Relaxed structures: R-3m Ti5Al2C3(0001) on Fm-3m Cu(111)

3 cells of Ti5Al2C3(0001) on 4 of Cu(111), with [1-100] along [10-1]; the film is strained by −4.8% and −4.8% in the plane and +2.6% along its normal. The learned potential PET-MAD placed the film on the substrate, for up to three pairs of terminations. DFT then relaxed up to 6 Å on each side of the interface, with the rest of the substrate held and the rest of the film rigid, and the same atoms of each slab alone.

The interface (6 Al, 9 C, 24 Cu and 15 Ti atoms), relaxed in r2SCAN+rVV10:
54
Lattice="5.0479 0 0 -2.5239 4.3716 0 0 0 40.32" pbc="T T F"
Cu 1.262 0.724 6.846
Cu 3.787 0.724 6.846
Cu 0.001 2.909 6.846
Cu 2.525 2.909 6.846
Cu 0 1.452 8.873
Cu 2.524 1.452 8.873
Cu -1.262 3.638 8.873
Cu 1.262 3.638 8.873
Cu 0.005 0.002 10.906
Cu 2.529 0.002 10.906
Cu -1.257 2.188 10.906
Cu 1.267 2.188 10.906
Cu 1.275 0.733 12.954
Cu 3.804 0.726 12.951
Cu 0.005 2.918 12.951
Cu 2.533 2.912 12.956
Cu 2.564 1.447 15.006
Cu 0.015 1.468 15.008
Cu 1.257 3.629 15.006
Cu -1.264 3.666 15.009
Cu 4.932 0.028 17.068
Cu 1.352 2.093 17.07
Cu -1.191 2.288 17.088
Cu 0.001 4.362 17.131
Ti 3.321 1.387 19.383
Ti 0.789 2.875 19.383
Ti -1.699 4.313 19.384
C -0.039 1.397 20.498
C 2.483 2.856 20.497
C -0.039 4.313 20.528
Ti 1.643 1.403 21.824
Ti -0.881 2.855 21.825
Ti 1.647 4.314 21.824
C 3.326 1.4 23.134
C 0.802 2.859 23.133
C -1.72 4.315 23.133
Ti -0.041 1.397 24.259
Ti 2.483 2.854 24.259
Ti -0.041 4.312 24.259
Al 1.642 1.401 26.576
Al -0.882 2.858 26.576
Al 1.642 4.315 26.576
Ti -0.038 1.395 28.86
Ti 2.486 2.852 28.86
Ti -0.038 4.309 28.86
C 3.327 1.393 30.045
C 0.803 2.85 30.045
C -1.721 4.307 30.045
Ti 1.644 1.394 31.239
Ti -0.88 2.851 31.239
Ti 1.644 4.308 31.239
Al -0.034 1.392 33.511
Al 2.49 2.85 33.511
Al -0.034 4.307 33.511

The strained slab of R-3m Ti5Al2C3(0001) alone (6 Al, 9 C and 15 Ti atoms), relaxed in r2SCAN+rVV10:
30
Lattice="5.0479 0 0 -2.5239 4.3716 0 0 0 28" pbc="T T F"
Ti 3.323 1.413 6.958
Ti 0.799 2.87 6.958
Ti -1.725 4.327 6.958
C -0.044 1.411 8.066
C 2.48 2.868 8.066
C -0.044 4.325 8.066
Ti 1.64 1.412 9.394
Ti -0.884 2.869 9.394
Ti 1.64 4.326 9.394
C 3.323 1.413 10.705
C 0.799 2.87 10.705
C -1.725 4.327 10.705
Ti -0.044 1.41 11.832
Ti 2.48 2.867 11.832
Ti -0.044 4.324 11.832
Al 1.639 1.413 14.149
Al -0.885 2.87 14.149
Al 1.639 4.327 14.149
Ti -0.041 1.407 16.433
Ti 2.483 2.865 16.433
Ti -0.041 4.322 16.433
C 3.323 1.405 17.618
C 0.799 2.862 17.618
C -1.725 4.32 17.618
Ti 1.641 1.406 18.812
Ti -0.883 2.863 18.812
Ti 1.641 4.321 18.812
Al -0.037 1.405 21.084
Al 2.487 2.862 21.084
Al -0.037 4.319 21.084

The interface (6 Al, 9 C, 24 Cu and 15 Ti atoms), relaxed in r2SCAN+rVV10:
54
Lattice="5.0479 0 0 -2.5239 4.3716 0 0 0 40.32" pbc="T T F"
Cu 1.262 0.724 6.913
Cu 3.787 0.724 6.913
Cu 0.001 2.909 6.913
Cu 2.525 2.909 6.913
Cu 0 1.452 8.941
Cu 2.524 1.452 8.941
Cu -1.262 3.638 8.941
Cu 1.262 3.638 8.941
Cu 0.005 0.002 10.973
Cu 2.529 0.002 10.973
Cu -1.257 2.188 10.973
Cu 1.267 2.188 10.973
Cu 1.272 0.721 13.023
Cu 3.804 0.73 13.017
Cu 0.007 2.912 13.033
Cu 2.526 2.911 13.016
Cu 2.542 1.446 15.05
Cu 0.04 1.454 15.094
Cu -1.29 3.614 15.078
Cu 1.27 3.665 15.072
Cu 1.358 2.255 17.11
Cu -0.085 4.351 17.067
Cu -0.008 0.026 17.243
Cu -1.199 2.12 17.152
Al 3.319 0.113 19.279
Al 0.66 1.511 19.284
Al 3.205 3.067 19.289
Ti 4.923 0.113 21.595
Ti 2.398 1.571 21.571
Ti -0.124 3.03 21.573
C 1.56 0.113 22.708
C 4.079 1.573 22.707
C 1.556 3.025 22.71
Ti 3.239 0.114 24.02
Ti 0.715 1.571 24.02
Ti 3.24 3.027 24.02
C 4.922 0.113 25.327
C 2.398 1.57 25.327
C -0.126 3.027 25.327
Ti 1.556 0.113 26.464
Ti 4.08 1.571 26.464
Ti 1.556 3.028 26.464
Al 3.239 0.117 28.781
Al 0.715 1.574 28.781
Al 3.239 3.031 28.781
Ti 1.558 0.111 31.067
Ti 4.082 1.568 31.067
Ti 1.558 3.025 31.067
C 4.923 0.109 32.248
C 2.399 1.566 32.248
C -0.125 3.023 32.248
Ti 3.24 0.109 33.446
Ti 0.716 1.566 33.446
Ti 3.24 3.023 33.446

The strained slab of R-3m Ti5Al2C3(0001) alone (6 Al, 9 C and 15 Ti atoms), relaxed in r2SCAN+rVV10:
30
Lattice="5.0479 0 0 -2.5239 4.3716 0 0 0 28" pbc="T T F"
Al 3.227 0.108 6.923
Al 0.704 1.566 6.923
Al 3.227 3.023 6.923
Ti 4.913 0.114 9.216
Ti 2.389 1.571 9.216
Ti -0.135 3.028 9.216
C 1.547 0.112 10.349
C 4.07 1.569 10.349
C 1.546 3.026 10.349
Ti 3.229 0.112 11.655
Ti 0.705 1.569 11.655
Ti 3.229 3.026 11.655
C 4.912 0.112 12.965
C 2.388 1.569 12.965
C -0.136 3.026 12.965
Ti 1.546 0.112 14.102
Ti 4.07 1.57 14.102
Ti 1.546 3.027 14.102
Al 3.229 0.116 16.419
Al 0.705 1.573 16.419
Al 3.229 3.03 16.419
Ti 1.549 0.11 18.706
Ti 4.073 1.567 18.706
Ti 1.549 3.024 18.706
C 4.913 0.108 19.887
C 2.389 1.565 19.887
C -0.135 3.022 19.887
Ti 3.23 0.108 21.084
Ti 0.706 1.565 21.084
Ti 3.23 3.022 21.084

The interface (6 Al, 9 C, 24 Cu and 15 Ti atoms), relaxed in r2SCAN+rVV10:
54
Lattice="5.0479 0 0 -2.5239 4.3716 0 0 0 40.32" pbc="T T F"
Cu 1.262 0.724 6.914
Cu 3.787 0.724 6.914
Cu 0.001 2.909 6.914
Cu 2.525 2.909 6.914
Cu 0 1.452 8.941
Cu 2.524 1.452 8.941
Cu -1.262 3.638 8.941
Cu 1.262 3.638 8.941
Cu 0.005 0.002 10.974
Cu 2.529 0.002 10.974
Cu -1.257 2.188 10.974
Cu 1.267 2.188 10.974
Cu 1.275 0.735 13.023
Cu 3.796 0.738 13.033
Cu 0.011 2.911 13.021
Cu 2.528 2.927 13.013
Cu -1.255 3.641 15.048
Cu 0.033 1.444 15.101
Cu 2.532 1.51 15.066
Cu 1.253 3.653 15.078
Cu 2.462 0.1 17.038
Cu -1.185 2.165 17.14
Cu 1.242 2.236 17.245
Cu 2.507 4.297 17.151
Al 0.331 1.017 19.288
Al 2.783 2.43 19.287
Al 0.369 3.804 19.275
Ti 3.677 0.956 21.564
Ti 1.155 2.412 21.586
Ti -1.369 3.871 21.562
C 1.995 0.953 22.762
C -0.531 2.412 22.761
C 1.996 3.87 22.762
Ti 0.312 0.955 23.948
Ti 2.838 2.413 23.948
Ti 0.311 3.871 23.948
Al 3.678 0.957 26.256
Al 1.154 2.414 26.256
Al -1.37 3.871 26.256
Ti 0.312 0.955 28.572
Ti 2.836 2.413 28.572
Ti 0.312 3.87 28.572
C 1.995 0.955 29.709
C -0.529 2.412 29.709
C 1.995 3.869 29.709
Ti 3.676 0.955 31.018
Ti 1.153 2.412 31.018
Ti -1.371 3.869 31.018
C 0.311 0.953 32.364
C 2.835 2.41 32.364
C 0.311 3.867 32.364
Ti 1.993 0.953 33.49
Ti -0.531 2.41 33.49
Ti 1.993 3.867 33.49

The strained slab of R-3m Ti5Al2C3(0001) alone (6 Al, 9 C and 15 Ti atoms), relaxed in r2SCAN+rVV10:
30
Lattice="5.0479 0 0 -2.5239 4.3716 0 0 0 28" pbc="T T F"
Al 0.308 0.975 6.89
Al 2.832 2.432 6.89
Al 0.308 3.889 6.89
Ti 3.671 0.973 9.171
Ti 1.147 2.43 9.171
Ti -1.377 3.887 9.171
C 1.988 0.971 10.365
C -0.536 2.428 10.365
C 1.988 3.885 10.365
Ti 0.306 0.972 11.545
Ti 2.83 2.429 11.545
Ti 0.306 3.887 11.545
Al 3.67 0.973 13.852
Al 1.146 2.43 13.852
Al -1.378 3.888 13.852
Ti 0.304 0.972 16.168
Ti 2.828 2.429 16.168
Ti 0.304 3.886 16.168
C 1.987 0.971 17.305
C -0.537 2.428 17.305
C 1.987 3.885 17.305
Ti 3.668 0.971 18.613
Ti 1.144 2.428 18.613
Ti -1.379 3.885 18.613
C 0.303 0.969 19.96
C 2.827 2.426 19.96
C 0.303 3.884 19.96
Ti 1.985 0.969 21.086
Ti -0.539 2.426 21.086
Ti 1.985 3.883 21.086
